Relaxed structures: Pm-3m PrCd(111) on Fm-3m Pt(111)

1 cell of PrCd(111) on 4 of Pt(111), with [1-10] along [10-1]; the film is strained by +2.2% and +2.2% in the plane and −1.6% along its normal. The learned potential PET-MAD placed the film on the substrate, for up to three pairs of terminations. DFT then relaxed up to 6 Å on each side of the interface, with the rest of the substrate held and the rest of the film rigid, and the same atoms of each slab alone.

The interface (6 Cd, 6 Pr and 24 Pt atoms), relaxed in r2SCAN+rVV10:
36
Lattice="5.5655 0 0 -2.7828 4.8199 0 0 0 38.4" pbc="T T F"
Pt 1.393 0.808 6.663
Pt 4.176 0.808 6.663
Pt 0.002 3.218 6.663
Pt 2.785 3.218 6.663
Pt 0.001 1.607 8.954
Pt 2.784 1.607 8.954
Pt -1.39 4.017 8.954
Pt 1.392 4.017 8.954
Pt 0 0 11.205
Pt 2.783 0 11.205
Pt -1.391 2.41 11.205
Pt 1.391 2.41 11.205
Pt 1.371 0.816 13.44
Pt 4.154 0.819 13.459
Pt -0.023 3.224 13.459
Pt 2.768 3.223 13.459
Pt -0.048 1.637 15.726
Pt 2.78 1.642 15.733
Pt -1.421 4.005 15.732
Pt 1.364 4.035 15.712
Pt 2.732 0.033 17.948
Pt 0.008 0.036 17.961
Pt 1.366 2.39 17.961
Pt 4.154 2.424 19.059
Pr 1.372 4.034 20.213
Cd 1.377 0.819 20.35
Pr 4.164 2.425 21.865
Cd 1.372 4.036 23.341
Pr 1.375 0.822 23.985
Cd 4.15 2.435 25.301
Pr 1.367 4.042 26.394
Cd 1.364 0.832 27.553
Pr 4.144 2.433 28.564
Cd 1.361 4.037 29.935
Pr 1.365 0.822 30.829
Cd 4.153 2.43 31.684

The strained slab of Pm-3m PrCd(111) alone (6 Cd and 6 Pr atoms), relaxed in r2SCAN+rVV10:
12
Lattice="5.5655 0 0 -2.7828 4.8199 0 0 0 25.6" pbc="T T F"
Pr 1.364 4.06 7.002
Cd 1.358 0.85 7.877
Pr -1.383 2.431 9.05
Cd 1.41 4.032 10.155
Pr 1.407 0.82 11.216
Cd -1.387 2.431 12.314
Pr 1.396 4.038 13.407
Cd 1.393 0.829 14.566
Pr -1.393 2.429 15.577
Cd 1.39 4.034 16.948
Pr 1.394 0.818 17.842
Cd -1.384 2.426 18.697

The interface (6 Cd, 6 Pr and 24 Pt atoms), relaxed in r2SCAN+rVV10:
36
Lattice="5.5655 0 0 -2.7828 4.8199 0 0 0 38.4" pbc="T T F"
Pt 1.393 0.808 6.632
Pt 4.176 0.808 6.632
Pt 0.002 3.218 6.632
Pt 2.785 3.218 6.632
Pt 0.001 1.607 8.923
Pt 2.784 1.607 8.923
Pt -1.39 4.017 8.923
Pt 1.392 4.017 8.923
Pt 0 0 11.175
Pt 2.783 0 11.175
Pt -1.391 2.41 11.175
Pt 1.391 2.41 11.175
Pt 1.376 0.815 13.423
Pt 4.149 0.817 13.423
Pt -0.022 3.232 13.423
Pt 2.759 3.229 13.421
Pt -0.029 1.629 15.664
Pt 2.752 1.605 15.708
Pt -1.401 4.053 15.707
Pt 1.341 4.051 15.707
Pt 5.542 0.019 17.945
Pt 1.371 2.433 17.945
Pt 4.156 2.428 17.941
Pt 2.76 0.021 18.474
Cd 2.774 3.229 20.127
Pr -0.001 1.619 20.382
Cd 2.791 0.009 21.555
Pr 2.791 3.224 23.168
Cd 0.019 1.612 24.071
Pr 2.808 0.001 25.173
Cd 2.808 3.214 26.266
Pr 0.024 1.6 27.402
Cd 0.022 4.817 28.519
Pr 2.809 3.213 29.628
Cd 0.028 1.604 30.729
Pr 0.03 4.815 31.684

The strained slab of Pm-3m PrCd(111) alone (6 Cd and 6 Pr atoms), relaxed in r2SCAN+rVV10:
12
Lattice="5.5655 0 0 -2.7828 4.8199 0 0 0 25.6" pbc="T T F"
Cd 2.817 3.214 6.974
Pr 0.044 1.602 7.857
Cd 0.038 4.819 8.726
Pr 2.812 3.219 10.048
Cd 0.03 1.615 11.093
Pr 2.814 0.007 12.187
Cd 2.814 3.22 13.28
Pr 0.03 1.606 14.416
Cd 2.811 0.003 15.533
Pr 2.815 3.219 16.642
Cd 0.034 1.61 17.743
Pr 2.819 0.001 18.698
